Relaxed structures: Fm-3m Cu(111) on P63/mmc NiSb(0001)

9 cells of Cu(111) on 4 of NiSb(0001), with [01-1] along [11-20]; the film is strained by +3.4% and +3.4% in the plane and −2.2% along its normal. The learned potential PET-MAD placed the film on the substrate, for up to three pairs of terminations. DFT then relaxed up to 6 Å on each side of the interface, with the rest of the substrate held and the rest of the film rigid, and the same atoms of each slab alone.

The interface (Cu54Ni20Sb20), relaxed in r2SCAN+rVV10:
94
Lattice="7.8296 0 0 -3.9148 6.7807 0 0 0 38.4" pbc="T T F"
Sb 1.958 1.128 7.677
Sb 5.873 1.128 7.677
Sb 0 4.518 7.677
Sb 3.915 4.518 7.677
Ni -1.956 3.389 8.895
Ni 1.959 3.389 8.895
Ni -3.913 6.779 8.895
Ni 0.002 6.779 8.895
Sb 0.002 2.261 10.089
Sb 3.917 2.261 10.089
Sb -1.955 5.651 10.089
Sb 1.96 5.651 10.089
Ni 1.956 3.389 11.435
Ni 5.871 3.389 11.435
Ni -0.001 6.779 11.435
Ni 3.913 6.779 11.435
Sb 1.957 1.13 12.681
Sb 5.872 1.13 12.681
Sb 0 4.52 12.681
Sb 3.915 4.52 12.681
Ni 0 0 13.956
Ni 3.915 0 13.956
Ni -1.957 3.39 13.956
Ni 1.957 3.39 13.956
Sb 0.001 2.274 15.238
Sb 3.918 2.258 15.241
Sb -1.943 5.641 15.236
Sb 1.947 5.642 15.239
Ni 0.002 0.002 16.434
Ni -1.933 3.399 16.47
Ni 1.937 3.399 16.467
Ni 0.003 6.753 16.467
Sb 1.945 1.115 17.809
Sb 5.895 1.113 17.821
Sb 3.916 4.545 17.797
Sb 0.002 4.503 18.128
Ni 3.918 0.139 18.925
Ni 2.111 3.309 18.925
Ni 5.716 3.308 18.929
Ni -3.908 6.772 18.899
Cu 2.545 1.446 20.648
Cu -0.053 1.515 20.745
Cu 5.193 1.462 20.659
Cu 3.883 3.722 20.672
Cu -2.601 5.925 20.726
Cu 2.507 5.934 20.688
Cu -1.284 3.741 20.998
Cu 1.194 3.739 20.97
Cu -0.049 5.895 20.964
Cu 3.868 2.197 22.712
Cu 3.868 6.716 22.712
Cu 1.265 2.167 22.8
Cu 6.473 2.166 22.811
Cu 2.596 4.478 22.789
Cu 5.144 4.473 22.808
Cu -1.376 6.742 22.792
Cu 1.289 6.741 22.785
Cu -0.037 4.466 22.948
Cu 1.249 0.689 24.795
Cu 3.868 0.705 24.786
Cu 6.487 0.687 24.794
Cu -0.047 2.931 24.829
Cu 5.161 2.949 24.793
Cu 2.572 2.952 24.788
Cu -1.374 5.23 24.828
Cu 1.283 5.233 24.826
Cu 3.866 5.227 24.796
Cu -0.05 1.451 26.812
Cu 2.56 1.451 26.812
Cu 5.17 1.451 26.812
Cu -1.355 3.711 26.812
Cu 1.255 3.711 26.812
Cu 3.865 3.711 26.812
Cu -2.66 5.971 26.812
Cu -0.05 5.971 26.812
Cu 2.56 5.971 26.812
Cu 1.258 2.199 28.803
Cu 3.868 2.199 28.803
Cu 6.478 2.199 28.803
Cu -0.047 4.459 28.803
Cu 2.563 4.459 28.803
Cu 5.173 4.459 28.803
Cu -1.352 6.719 28.803
Cu 1.258 6.719 28.803
Cu 3.868 6.719 28.803
Cu 1.258 0.693 30.779
Cu 3.868 0.693 30.779
Cu 6.478 0.693 30.779
Cu -0.047 2.953 30.779
Cu 2.563 2.953 30.779
Cu 5.173 2.953 30.779
Cu -1.352 5.213 30.779
Cu 1.258 5.213 30.779
Cu 3.868 5.213 30.779

The strained slab of Fm-3m Cu(111) alone (Cu54), relaxed in r2SCAN+rVV10:
54
Lattice="7.8296 0 0 -3.9148 6.7807 0 0 0 23.04" pbc="T T F"
Cu -0.049 1.449 6.559
Cu 2.561 1.449 6.559
Cu 5.171 1.449 6.559
Cu -1.354 3.709 6.559
Cu 1.256 3.709 6.559
Cu 3.866 3.709 6.559
Cu -2.659 5.969 6.559
Cu -0.049 5.969 6.559
Cu 2.561 5.969 6.559
Cu 1.256 2.203 8.534
Cu 3.865 2.203 8.534
Cu 6.475 2.203 8.534
Cu -0.049 4.463 8.534
Cu 2.561 4.463 8.534
Cu 5.17 4.463 8.534
Cu -1.354 6.723 8.534
Cu 1.256 6.723 8.534
Cu 3.865 6.723 8.534
Cu 1.256 0.698 10.524
Cu 3.866 0.698 10.524
Cu 6.475 0.698 10.524
Cu -0.049 2.958 10.524
Cu 2.561 2.958 10.524
Cu 5.17 2.958 10.524
Cu -1.354 5.219 10.524
Cu 1.256 5.219 10.524
Cu 3.866 5.219 10.524
Cu -0.049 1.453 12.513
Cu 2.561 1.453 12.513
Cu 5.17 1.453 12.513
Cu -1.354 3.713 12.513
Cu 1.256 3.713 12.513
Cu 3.866 3.713 12.513
Cu -2.659 5.974 12.513
Cu -0.049 5.974 12.513
Cu 2.561 5.974 12.513
Cu 1.259 2.201 14.505
Cu 3.869 2.201 14.505
Cu 6.479 2.201 14.505
Cu -0.046 4.461 14.505
Cu 2.564 4.461 14.505
Cu 5.174 4.461 14.505
Cu -1.351 6.721 14.505
Cu 1.259 6.721 14.505
Cu 3.869 6.721 14.505
Cu 1.259 0.695 16.481
Cu 3.869 0.695 16.481
Cu 6.479 0.695 16.481
Cu -0.046 2.955 16.481
Cu 2.564 2.955 16.481
Cu 5.174 2.955 16.481
Cu -1.351 5.216 16.481
Cu 1.259 5.216 16.481
Cu 3.869 5.216 16.481

The interface (Cu54Ni20Sb20), relaxed in r2SCAN+rVV10:
94
Lattice="7.8296 0 0 -3.9148 6.7807 0 0 0 38.4" pbc="T T F"
Ni 1.954 3.386 7.516
Ni 5.869 3.386 7.516
Ni -0.003 6.776 7.516
Ni 3.912 6.776 7.516
Sb 1.955 1.127 8.467
Sb 5.869 1.127 8.467
Sb -0.003 4.518 8.467
Sb 3.912 4.518 8.467
Ni 0.002 0 9.928
Ni 3.916 0 9.928
Ni -1.956 3.39 9.928
Ni 1.959 3.39 9.928
Sb 0.002 2.261 11.147
Sb 3.917 2.261 11.147
Sb -1.956 5.651 11.147
Sb 1.959 5.651 11.147
Ni 0 0 12.424
Ni 3.915 0 12.424
Ni -1.957 3.39 12.424
Ni 1.957 3.39 12.424
Sb 1.957 1.13 13.7
Sb 5.872 1.13 13.7
Sb 0 4.52 13.7
Sb 3.915 4.52 13.7
Ni -1.958 3.391 14.962
Ni 1.975 3.391 14.962
Ni -3.907 6.766 14.962
Ni 0.009 6.776 14.971
Sb 0.014 2.253 16.243
Sb 3.93 2.25 16.27
Sb -1.939 5.645 16.269
Sb 1.97 5.645 16.272
Ni -1.952 3.39 17.512
Ni 1.972 3.388 17.51
Ni -3.904 6.772 17.51
Ni 0.011 6.776 17.536
Sb 1.919 1.154 18.73
Sb 5.924 1.157 18.729
Sb 0.005 4.466 18.73
Sb 3.923 4.519 18.78
Cu 0.074 0.733 20.839
Cu 1.387 3.003 20.83
Cu -1.23 2.998 20.854
Cu 3.995 2.989 20.999
Cu -2.524 5.26 20.994
Cu 2.68 5.263 21.01
Cu 2.71 0.726 21.073
Cu 5.285 0.727 21.096
Cu 0.082 5.275 21.089
Cu 1.355 1.509 22.949
Cu 3.995 1.503 23.017
Cu 6.646 1.507 22.959
Cu 0.087 3.707 22.955
Cu 2.657 3.728 22.962
Cu 5.335 3.731 22.963
Cu -1.234 6.003 23.015
Cu 1.401 6 23.022
Cu 4 6.048 22.963
Cu 3.995 4.504 24.949
Cu 0.085 2.242 24.99
Cu 2.683 2.239 24.985
Cu 5.312 2.238 24.985
Cu -1.213 4.498 24.984
Cu 1.382 4.496 24.987
Cu -2.528 6.774 24.984
Cu 0.083 6.763 25.005
Cu 2.696 6.771 24.987
Cu 0.081 0.737 26.99
Cu 2.691 0.737 26.99
Cu 5.301 0.737 26.99
Cu -1.224 2.997 26.99
Cu 1.386 2.997 26.99
Cu 3.996 2.997 26.99
Cu -2.528 5.258 26.99
Cu 0.081 5.258 26.99
Cu 2.691 5.258 26.99
Cu 1.39 1.485 28.982
Cu 4 1.485 28.982
Cu 6.61 1.485 28.982
Cu 0.085 3.745 28.982
Cu 2.695 3.745 28.982
Cu 5.305 3.745 28.982
Cu -1.22 6.005 28.982
Cu 1.39 6.005 28.982
Cu 4 6.005 28.982
Cu 0.085 2.239 30.957
Cu 2.695 2.239 30.957
Cu 5.304 2.239 30.957
Cu -1.22 4.5 30.957
Cu 1.39 4.5 30.957
Cu 3.999 4.5 30.957
Cu -2.525 6.76 30.957
Cu 0.085 6.76 30.957
Cu 2.695 6.76 30.957
